Relaxed structures: Fddd RuAl2(001) on F-43m CdTe(111)B

4 cells of RuAl2(001) on 4 of CdTe(111)B, with [1-10] along [10-1]; the film is strained by +0.4% and −1.8% in the plane and +0.6% along its normal. The learned potential PET-MAD placed the film on the substrate, for up to three pairs of terminations. DFT then relaxed up to 6 Å on each side of the interface, with the rest of the substrate held and the rest of the film rigid, and the same atoms of each slab alone.

The interface (88 Al, 24 Cd, 44 Ru and 24 Te atoms), relaxed in r2SCAN+rVV10:
180
Lattice="9.2304 0 0 4.6152 7.9938 0 0 0 60.48" pbc="T T F"
Te 2.314 3.997 7.52
Cd 2.31 1.56 9.208
Cd 4.422 5.212 9.215
Cd 9.438 5.221 9.217
Te 6.926 6.665 9.872
Cd 6.931 1.343 10.325
Te 4.593 2.676 10.535
Te 9.264 2.684 10.533
Te 11.545 6.642 10.531
Cd 4.615 2.665 13.304
Cd 9.23 2.665 13.304
Cd 6.923 6.662 13.304
Cd 11.538 6.662 13.304
Te 0 0 14.246
Te 4.615 0 14.246
Te 2.308 3.997 14.246
Te 6.923 3.997 14.246
Cd 0 0 17.072
Cd 4.615 0 17.072
Cd 2.308 3.997 17.072
Cd 6.923 3.997 17.072
Te 2.308 1.332 18.014
Te 6.923 1.332 18.014
Te 4.615 5.329 18.014
Te 9.23 5.329 18.014
Cd 2.308 1.332 20.84
Cd 6.923 1.332 20.84
Cd 4.615 5.329 20.84
Cd 9.23 5.329 20.84
Te 4.615 2.665 21.783
Te 9.23 2.665 21.783
Te 6.923 6.662 21.783
Te 11.538 6.662 21.783
Cd 4.548 2.6 24.562
Cd 9.181 2.684 24.555
Cd 6.909 6.613 24.567
Cd 11.603 6.71 24.713
Te 6.839 3.948 25.427
Te 2.28 3.948 25.505
Te 0.136 0.098 25.594
Te 9.146 7.974 25.61
Cd 0.789 1.034 28.337
Cd 2.522 3.37 28.317
Cd 6.424 3.732 28.285
Te 4.343 5.67 28.448
Cd 8.576 7.807 28.401
Te 7.012 1.006 28.49
Te 9.175 5.033 28.465
Al 4.215 3.631 30.802
Al 8.8 3.583 30.816
Al 11.129 7.627 30.835
Al 8.74 0.9 30.878
Al 4.15 0.984 30.923
Ru 1.856 2.251 30.854
Al 6.428 4.932 30.94
Al 11.076 4.911 30.9
Ru 8.78 6.334 30.892
Al 6.507 7.634 30.867
Ru 6.464 2.345 30.952
Ru 4.159 6.266 31.023
Ru 3.016 0.273 33.096
Ru 7.636 0.268 33.125
Al 5.376 1.606 33.124
Al 9.963 1.595 33.091
Al 3.013 2.953 33.06
Al 7.628 2.959 33.093
Ru 5.33 4.258 33.144
Ru 9.936 4.267 33.089
Al 7.676 5.598 33.115
Al 12.272 5.585 33.142
Al 5.32 6.945 33.132
Al 9.937 6.962 33.087
Ru 0.716 0.281 35.314
Ru 5.321 0.271 35.313
Al 3.036 1.602 35.299
Al 7.656 1.599 35.306
Al 5.301 2.949 35.324
Al 9.918 2.954 35.308
Ru 3.01 4.263 35.312
Ru 7.638 4.268 35.313
Al 5.35 5.587 35.319
Al 9.961 5.592 35.3
Al 7.609 6.955 35.317
Al 12.224 6.954 35.323
Al 1.845 0.953 37.513
Al 6.46 0.953 37.513
Ru 4.172 2.271 37.514
Ru 8.787 2.271 37.514
Al 6.502 3.591 37.515
Al 11.117 3.591 37.515
Al 4.153 4.95 37.513
Al 8.768 4.95 37.513
Ru 6.479 6.268 37.514
Ru 11.095 6.268 37.514
Al 8.809 7.588 37.515
Al 13.425 7.588 37.515
Al 4.153 0.952 39.721
Al 8.768 0.952 39.721
Ru 1.866 2.271 39.72
Ru 6.481 2.271 39.72
Al 4.195 3.591 39.718
Al 8.81 3.591 39.718
Al 6.46 4.949 39.721
Al 11.075 4.949 39.721
Ru 4.174 6.268 39.72
Ru 8.789 6.268 39.72
Al 6.503 7.588 39.718
Al 11.118 7.588 39.718
Ru 3.018 0.273 41.926
Ru 7.633 0.273 41.926
Al 5.348 1.593 41.927
Al 9.963 1.593 41.927
Al 2.999 2.951 41.925
Al 7.614 2.951 41.925
Ru 5.326 4.27 41.926
Ru 9.941 4.27 41.926
Al 7.656 5.589 41.927
Al 12.271 5.589 41.927
Al 5.306 6.948 41.925
Al 9.922 6.948 41.925
Ru 0.712 0.272 44.132
Ru 5.327 0.272 44.132
Al 3.041 1.592 44.13
Al 7.656 1.592 44.13
Al 5.306 2.95 44.133
Al 9.922 2.95 44.133
Ru 3.02 4.269 44.132
Ru 7.635 4.269 44.132
Al 5.349 5.589 44.13
Al 9.964 5.589 44.13
Al 7.614 6.947 44.133
Al 12.229 6.947 44.133
Al 1.845 0.953 46.337
Al 6.46 0.953 46.337
Ru 4.172 2.271 46.339
Ru 8.787 2.271 46.339
Al 6.502 3.591 46.34
Al 11.117 3.591 46.34
Al 4.153 4.95 46.337
Al 8.768 4.95 46.337
Ru 6.479 6.268 46.339
Ru 11.095 6.268 46.339
Al 8.809 7.588 46.34
Al 13.425 7.588 46.34
Al 4.158 0.954 48.54
Al 8.773 0.954 48.54
Ru 1.869 2.271 48.508
Ru 6.484 2.271 48.508
Al 4.196 3.588 48.537
Al 8.811 3.588 48.537
Al 6.465 4.95 48.54
Al 11.081 4.95 48.54
Ru 4.176 6.268 48.508
Ru 8.791 6.268 48.508
Al 6.503 7.585 48.537
Al 11.119 7.585 48.537
Ru 3.025 0.27 50.675
Ru 7.64 0.27 50.675
Ru 5.332 4.267 50.675
Ru 9.947 4.267 50.675
Al 5.353 1.604 50.754
Al 9.968 1.604 50.754
Al 2.999 2.939 50.752
Al 7.615 2.939 50.752
Al 7.66 5.601 50.754
Al 12.275 5.601 50.754
Al 5.307 6.936 50.752
Al 9.922 6.936 50.752
Ru 0.723 0.27 52.827
Ru 5.339 0.27 52.827
Ru 3.031 4.267 52.827
Ru 7.646 4.267 52.827
Al 3.029 1.571 53.032
Al 7.644 1.571 53.032
Al 5.336 2.971 53.037
Al 9.951 2.971 53.037
Al 5.337 5.568 53.032
Al 9.952 5.568 53.032
Al 7.644 6.968 53.037
Al 12.259 6.968 53.037

The strained slab of Fddd RuAl2(001) alone (88 Al and 44 Ru atoms), relaxed in r2SCAN+rVV10:
132
Lattice="9.2304 0 0 4.6152 7.9938 0 0 0 35.84" pbc="T T F"
Al 4.127 0.934 6.813
Al 8.742 0.934 6.813
Al 4.199 3.642 6.812
Al 8.814 3.642 6.812
Al 6.435 4.931 6.813
Al 11.05 4.931 6.813
Al 6.506 7.639 6.812
Al 11.122 7.639 6.812
Ru 1.855 2.288 6.967
Ru 6.47 2.288 6.967
Ru 4.163 6.285 6.967
Ru 8.778 6.285 6.967
Ru 3.008 0.29 9.118
Ru 7.624 0.29 9.118
Al 5.328 1.602 9.084
Al 9.943 1.602 9.084
Al 2.996 2.975 9.083
Al 7.612 2.975 9.083
Ru 5.316 4.287 9.118
Ru 9.931 4.287 9.118
Al 7.636 5.599 9.084
Al 12.251 5.599 9.084
Al 5.304 6.972 9.083
Al 9.919 6.972 9.083
Ru 0.7 0.29 11.311
Ru 5.316 0.29 11.311
Al 3.031 1.609 11.302
Al 7.646 1.609 11.302
Al 5.294 2.968 11.303
Al 9.909 2.968 11.303
Ru 3.008 4.287 11.311
Ru 7.623 4.287 11.311
Al 5.338 5.606 11.302
Al 9.953 5.606 11.302
Al 7.601 6.965 11.303
Al 12.217 6.965 11.303
Al 1.834 0.97 13.506
Al 6.449 0.97 13.506
Ru 4.161 2.288 13.507
Ru 8.776 2.288 13.507
Al 6.491 3.608 13.508
Al 11.106 3.608 13.508
Al 4.142 4.967 13.506
Al 8.757 4.967 13.506
Ru 6.469 6.285 13.507
Ru 11.084 6.285 13.507
Al 8.799 7.605 13.508
Al 13.414 7.605 13.508
Al 4.142 0.969 15.714
Al 8.757 0.969 15.714
Ru 1.855 2.288 15.713
Ru 6.47 2.288 15.713
Al 4.184 3.608 15.711
Al 8.799 3.608 15.711
Al 6.449 4.966 15.714
Al 11.065 4.966 15.714
Ru 4.163 6.285 15.713
Ru 8.778 6.285 15.713
Al 6.492 7.604 15.711
Al 11.107 7.604 15.711
Ru 3.007 0.29 17.92
Ru 7.622 0.29 17.92
Al 5.337 1.609 17.921
Al 9.952 1.609 17.921
Al 2.988 2.969 17.918
Al 7.603 2.969 17.918
Ru 5.315 4.287 17.92
Ru 9.93 4.287 17.92
Al 7.645 5.606 17.921
Al 12.26 5.606 17.921
Al 5.296 6.965 17.918
Al 9.911 6.965 17.918
Ru 0.701 0.289 20.125
Ru 5.317 0.289 20.125
Al 3.03 1.609 20.124
Al 7.646 1.609 20.124
Al 5.295 2.967 20.126
Al 9.911 2.967 20.126
Ru 3.009 4.286 20.125
Ru 7.624 4.286 20.125
Al 5.338 5.606 20.124
Al 9.953 5.606 20.124
Al 7.603 6.964 20.126
Al 12.218 6.964 20.126
Al 1.834 0.97 22.331
Al 6.449 0.97 22.331
Ru 4.161 2.288 22.332
Ru 8.776 2.288 22.332
Al 6.491 3.608 22.333
Al 11.106 3.608 22.333
Al 4.142 4.967 22.331
Al 8.757 4.967 22.331
Ru 6.469 6.285 22.332
Ru 11.084 6.285 22.332
Al 8.799 7.605 22.333
Al 13.414 7.605 22.333
Al 4.147 0.971 24.533
Al 8.762 0.971 24.533
Ru 1.858 2.288 24.501
Ru 6.473 2.288 24.501
Al 4.185 3.605 24.531
Al 8.8 3.605 24.531
Al 6.455 4.968 24.533
Al 11.07 4.968 24.533
Ru 4.165 6.285 24.501
Ru 8.781 6.285 24.501
Al 6.493 7.602 24.531
Al 11.108 7.602 24.531
Ru 3.014 0.287 26.668
Ru 7.629 0.287 26.668
Al 5.342 1.621 26.747
Al 9.957 1.621 26.747
Al 2.989 2.956 26.745
Al 7.604 2.956 26.745
Ru 5.321 4.284 26.668
Ru 9.937 4.284 26.668
Al 7.649 5.618 26.747
Al 12.264 5.618 26.747
Al 5.296 6.952 26.745
Al 9.911 6.952 26.745
Ru 0.713 0.287 28.821
Ru 5.328 0.287 28.821
Ru 3.02 4.284 28.821
Ru 7.635 4.284 28.821
Al 3.018 1.588 29.026
Al 7.633 1.588 29.026
Al 5.325 2.988 29.03
Al 9.941 2.988 29.03
Al 5.326 5.585 29.026
Al 9.941 5.585 29.026
Al 7.633 6.984 29.03
Al 12.248 6.984 29.03

The interface (88 Al, 24 Cd, 44 Ru and 24 Te atoms), relaxed in r2SCAN+rVV10:
180
Lattice="9.2304 0 0 4.6152 7.9938 0 0 0 57.6" pbc="T T F"
Te 2.317 1.34 6.745
Te 6.928 1.641 6.72
Cd 11.536 4.221 6.697
Te 4.873 5.19 6.715
Te 8.969 5.186 6.711
Cd 9.428 7.893 6.696
Cd 13.668 7.9 6.696
Cd 6.924 1.347 9.543
Cd 4.63 5.322 9.54
Cd 9.219 5.322 9.537
Cd 2.31 1.333 9.589
Te 4.615 2.665 10.512
Te 9.23 2.665 10.512
Te 6.923 6.662 10.512
Te 11.538 6.662 10.512
Cd 4.615 2.665 13.338
Cd 9.23 2.665 13.338
Cd 6.923 6.662 13.338
Cd 11.538 6.662 13.338
Te 0 0 14.28
Te 4.615 0 14.28
Te 2.308 3.997 14.28
Te 6.923 3.997 14.28
Cd 0 0 17.106
Cd 4.615 0 17.106
Cd 2.308 3.997 17.106
Cd 6.923 3.997 17.106
Te 2.308 1.332 18.048
Te 6.923 1.332 18.048
Te 4.615 5.329 18.048
Te 9.23 5.329 18.048
Cd 2.308 1.332 20.875
Cd 6.923 1.332 20.875
Cd 4.615 5.329 20.875
Cd 9.23 5.329 20.875
Te 4.538 2.62 21.793
Te 9.307 2.62 21.786
Te 6.923 6.75 21.786
Te 11.536 6.66 21.97
Te 6.948 4.007 23.995
Cd 4.449 2.561 24.686
Cd 9.385 2.571 24.702
Cd 6.92 6.848 24.695
Cd 11.523 6.647 24.837
Te 2.304 3.988 26.014
Te 9.227 7.983 26.017
Te 13.835 7.986 26.004
Cd 6.781 3.956 26.561
Al 2.301 1.317 28.747
Al 6.921 1.34 28.749
Al 4.624 5.308 28.749
Al 4.572 2.637 28.786
Al 9.147 2.64 28.753
Ru 11.502 3.969 28.76
Al 9.2 5.301 28.764
Al 6.859 6.597 28.758
Al 11.471 6.623 28.759
Ru 9.192 7.968 28.762
Ru 13.816 7.97 28.752
Ru 6.886 3.966 29.005
Al 1.101 0.648 30.994
Al 5.725 0.652 30.985
Ru 3.419 1.961 30.995
Ru 8.057 1.954 31.021
Al 10.37 3.28 30.986
Al 3.408 4.657 30.983
Ru 5.72 5.984 31.021
Ru 10.358 5.976 30.992
Al 8.054 7.288 30.991
Al 12.679 7.293 30.999
Al 5.734 3.283 31.067
Al 8.048 4.658 31.059
Al 8.021 0.644 33.216
Al 3.405 0.652 33.214
Ru 5.73 1.964 33.214
Ru 10.354 1.972 33.206
Al 3.449 3.293 33.206
Al 8.067 3.279 33.228
Al 10.329 4.646 33.208
Al 5.71 4.662 33.232
Ru 8.047 5.973 33.213
Ru 12.652 5.966 33.206
Al 5.756 7.296 33.214
Al 10.373 7.287 33.21
Al 4.603 1.291 35.416
Al 9.218 1.291 35.416
Al 2.253 2.651 35.414
Al 6.869 2.651 35.414
Ru 4.58 3.969 35.415
Ru 9.195 3.969 35.415
Al 6.91 5.288 35.416
Al 11.525 5.288 35.416
Al 4.561 6.647 35.414
Al 9.176 6.647 35.414
Ru 6.888 7.966 35.415
Ru 11.503 7.966 35.415
Al 2.296 1.291 37.619
Al 6.911 1.291 37.619
Al 4.561 2.649 37.622
Al 9.176 2.649 37.622
Ru 6.89 3.968 37.621
Ru 11.505 3.968 37.621
Al 4.603 5.288 37.619
Al 9.219 5.288 37.619
Al 6.869 6.646 37.622
Al 11.484 6.646 37.622
Ru 9.197 7.965 37.621
Ru 13.812 7.965 37.621
Al 1.1 0.652 39.826
Al 5.715 0.652 39.826
Ru 3.426 1.97 39.828
Ru 8.042 1.97 39.828
Al 5.756 3.29 39.829
Al 10.372 3.29 39.829
Al 3.407 4.649 39.826
Al 8.023 4.649 39.826
Ru 5.734 5.967 39.828
Ru 10.349 5.967 39.828
Al 8.064 7.287 39.829
Al 12.679 7.287 39.829
Al 3.407 0.651 42.034
Al 8.022 0.651 42.034
Ru 5.736 1.97 42.033
Ru 10.351 1.97 42.033
Al 3.45 3.29 42.032
Al 8.065 3.29 42.032
Al 5.715 4.648 42.034
Al 10.33 4.648 42.034
Ru 8.043 5.967 42.033
Ru 12.659 5.967 42.033
Al 5.757 7.287 42.032
Al 10.372 7.287 42.032
Al 4.603 1.291 44.241
Al 9.218 1.291 44.241
Al 2.253 2.651 44.239
Al 6.869 2.651 44.239
Ru 4.58 3.969 44.24
Ru 9.195 3.969 44.24
Al 6.91 5.288 44.241
Al 11.525 5.288 44.241
Al 4.561 6.647 44.239
Al 9.176 6.647 44.239
Ru 6.888 7.966 44.24
Ru 11.503 7.966 44.24
Al 2.297 1.288 46.439
Al 6.912 1.288 46.439
Al 4.566 2.651 46.441
Al 9.181 2.651 46.441
Ru 6.892 3.968 46.409
Ru 11.507 3.968 46.409
Al 4.604 5.285 46.439
Al 9.219 5.285 46.439
Al 6.874 6.648 46.441
Al 11.489 6.648 46.441
Ru 9.2 7.965 46.409
Ru 13.815 7.965 46.409
Ru 3.433 1.968 48.576
Ru 8.048 1.968 48.576
Ru 5.741 5.965 48.576
Ru 10.356 5.965 48.576
Al 1.1 0.639 48.653
Al 5.715 0.639 48.653
Al 5.761 3.301 48.655
Al 10.376 3.301 48.655
Al 3.408 4.636 48.653
Al 8.023 4.636 48.653
Al 8.069 7.298 48.655
Al 12.684 7.298 48.655
Ru 5.747 1.967 50.728
Ru 10.362 1.967 50.728
Ru 8.055 5.964 50.728
Ru 12.67 5.964 50.728
Al 3.437 0.671 50.938
Al 8.052 0.671 50.938
Al 3.437 3.269 50.933
Al 8.053 3.269 50.933
Al 5.745 4.668 50.938
Al 10.36 4.668 50.938
Al 5.745 7.266 50.933
Al 10.36 7.266 50.933
